Relaxed structures: TiGa6

In TiGa6, one Ti atom in 6 was replaced by Mg, Sc or Nb. All runs used one cell of 42 atoms, in which the atoms and the lattice relaxed.

TiGa6 (P63/mmc), relaxed in HSE06:
{"group": "P6_3/mmc", "cell": {"a": 5.56, "c": 8.959}, "sites": [["Ga", "6g", 0, 0.5, 0], ["Ga", "6h", 0.1581, 0.3162, 0.25], ["Ti", "2d", "1/3", "2/3", 0.75]]}

Mg substituting for Ti in TiGa6 (P63/mmc), 1 in 6, relaxed in r2SCAN:
{"group": "P-62m", "cell": {"a": 9.613, "c": 8.996}, "sites": [["Ga", "3f", 0, 0.1723, 0], ["Ga", "3g", 0, 0.4899, 0.5], ["Ga", "6i", 0, 0.8315, 0.2509], ["Ga", "6j", 0.1589, 0.4893, 0], ["Ga", "6k", 0.1586, 0.3331, 0.5], ["Ga", "12l", 0.1647, 0.6634, 0.2511], ["Mg", "1b", 0, 0, 0.5], ["Ti", "2d", "1/3", "2/3", 0.5], ["Ti", "3f", 0, 0.6633, 0]]}

Mg substituting for Ti in TiGa6 (P63/mmc), 1 in 6, relaxed in PBEsol:
{"group": "P-62m", "cell": {"a": 9.572, "c": 8.974}, "sites": [["Ga", "3f", 0, 0.1719, 0], ["Ga", "3g", 0, 0.4907, 0.5], ["Ga", "6i", 0, 0.8312, 0.2504], ["Ga", "6j", 0.1595, 0.49, 0], ["Ga", "6k", 0.1593, 0.3336, 0.5], ["Ga", "12l", 0.1647, 0.6631, 0.2509], ["Mg", "1b", 0, 0, 0.5], ["Ti", "2d", "1/3", "2/3", 0.5], ["Ti", "3f", 0, 0.663, 0]]}

Mg substituting for Ti in TiGa6 (P63/mmc), 1 in 6, relaxed in HSE06:
{"group": "P-62m", "cell": {"a": 9.648, "c": 9.046}, "sites": [["Ga", "3f", 0, 0.1722, 0], ["Ga", "3g", 0, 0.4902, 0.5], ["Ga", "6i", 0, 0.8316, 0.2508], ["Ga", "6j", 0.1593, 0.4894, 0], ["Ga", "6k", 0.1586, 0.3331, 0.5], ["Ga", "12l", 0.1644, 0.6631, 0.2513], ["Mg", "1b", 0, 0, 0.5], ["Ti", "2d", "1/3", "2/3", 0.5], ["Ti", "3f", 0, 0.663, 0]]}

Sc substituting for Ti in TiGa6 (P63/mmc), 1 in 6, relaxed in r2SCAN:
{"group": "P-62m", "cell": {"a": 9.62, "c": 8.98}, "sites": [["Ga", "3f", 0, 0.8255, 0], ["Ga", "3g", 0, 0.5076, 0.5], ["Ga", "6i", 0, 0.1692, 0.2482], ["Ga", "6j", 0.1579, 0.6675, 0], ["Ga", "6k", 0.1597, 0.8231, 0.5], ["Ga", "12l", 0.1666, 0.5017, 0.2493], ["Sc", "1b", 0, 0, 0.5], ["Ti", "2d", "1/3", "2/3", 0.5], ["Ti", "3f", 0, 0.3348, 0]]}

Sc substituting for Ti in TiGa6 (P63/mmc), 1 in 6, relaxed in PBEsol:
{"group": "P-62m", "cell": {"a": 9.572, "c": 8.958}, "sites": [["Ga", "3f", 0, 0.174, 0], ["Ga", "3g", 0, 0.4928, 0.5], ["Ga", "6i", 0, 0.8311, 0.2482], ["Ga", "6j", 0.1586, 0.4911, 0], ["Ga", "6k", 0.1602, 0.3364, 0.5], ["Ga", "12l", 0.1664, 0.6648, 0.2494], ["Sc", "1b", 0, 0, 0.5], ["Ti", "2d", "1/3", "2/3", 0.5], ["Ti", "3f", 0, 0.6651, 0]]}

Sc substituting for Ti in TiGa6 (P63/mmc), 1 in 6, relaxed in HSE06:
{"group": "P-62m", "cell": {"a": 9.655, "c": 9.024}, "sites": [["Ga", "3f", 0, 0.1744, 0], ["Ga", "3g", 0, 0.4926, 0.5], ["Ga", "6i", 0, 0.8307, 0.2482], ["Ga", "6j", 0.1581, 0.4905, 0], ["Ga", "6k", 0.1599, 0.3367, 0.5], ["Ga", "12l", 0.1665, 0.6648, 0.2493], ["Sc", "1b", 0, 0, 0.5], ["Ti", "2d", "1/3", "2/3", 0.5], ["Ti", "3f", 0, 0.6652, 0]]}

Nb substituting for Ti in TiGa6 (P63/mmc), 1 in 6, relaxed in r2SCAN:
{"group": "P-62m", "cell": {"a": 9.629, "c": 8.89}, "sites": [["Ga", "3f", 0, 0.8231, 0], ["Ga", "3g", 0, 0.5083, 0.5], ["Ga", "6i", 0, 0.1675, 0.2475], ["Ga", "6j", 0.1574, 0.666, 0], ["Ga", "6k", 0.1587, 0.8222, 0.5], ["Ga", "12l", 0.167, 0.4999, 0.2498], ["Nb", "1b", 0, 0, 0.5], ["Ti", "2d", "1/3", "2/3", 0.5], ["Ti", "3f", 0, 0.3333, 0]]}

Nb substituting for Ti in TiGa6 (P63/mmc), 1 in 6, relaxed in PBEsol:
{"group": "P-62m", "cell": {"a": 9.586, "c": 8.863}, "sites": [["Ga", "3f", 0, 0.1761, 0], ["Ga", "3g", 0, 0.4923, 0.5], ["Ga", "6i", 0, 0.8324, 0.2476], ["Ga", "6j", 0.158, 0.4917, 0], ["Ga", "6k", 0.1593, 0.3365, 0.5], ["Ga", "12l", 0.1669, 0.6669, 0.2498], ["Nb", "1b", 0, 0, 0.5], ["Ti", "2d", "1/3", "2/3", 0.5], ["Ti", "3f", 0, 0.6666, 0]]}

Nb substituting for Ti in TiGa6 (P63/mmc), 1 in 6, relaxed in HSE06:
{"group": "P-62m", "cell": {"a": 9.663, "c": 8.924}, "sites": [["Ga", "3f", 0, 0.5082, 0], ["Ga", "3g", 0, 0.8233, 0.5], ["Ga", "6i", 0, 0.1674, 0.2524], ["Ga", "6j", 0.1588, 0.8225, 0], ["Ga", "6k", 0.1575, 0.6659, 0.5], ["Ga", "12l", 0.1671, 0.4999, 0.2502], ["Nb", "1a", 0, 0, 0], ["Ti", "2c", "1/3", "2/3", 0], ["Ti", "3g", 0, 0.3331, 0.5]]}
